Relaxed surfaces of TiTe2 (R-3m)

Miller indices refer to the conventional cell with roughly a = 3.8 Å, c = 20.6 Å. A slab's termination, or an adsorbate's site, needn't be the most stable one. Unless it was free, the lattice is the bulk crystal's, which may come from another functional.

A (0001) slab (4 Te and 2 Ti atoms), relaxed in r2SCAN+rVV10:
6
Lattice="3.7661 0 0 -1.883 3.2615 0 0 0 25.0256" pbc="T T F"
Te 0 0 7.341
Ti 0 2.174 9.057
Te 1.883 1.087 10.767
Te 0 2.174 14.258
Ti 1.883 1.087 15.969
Te 0 0 17.685
